Relaxed crystal structures

PbSn2O6 (P42/mnm), relaxed in r2SCAN+rVV10:
{"group": "P4_2/mnm", "cell": {"a": 4.816, "c": 9.787}, "sites": [["Pb", "2a", 0, 0, 0], ["Sn", "4e", 0, 0, 0.3328], ["O", "4f", 0.3142, 0.3142, 0], ["O", "8j", 0.302, 0.302, 0.3268]]}

Pb2SnO6 (P-31m), relaxed in r2SCAN+rVV10:
{"group": "P-31m", "cell": {"a": 5.728, "c": 4.423}, "sites": [["Sn", "1a", 0, 0, 0], ["Pb", "2c", "1/3", "2/3", 0], ["O", "6k", 0.3207, 0, 0.231]]}
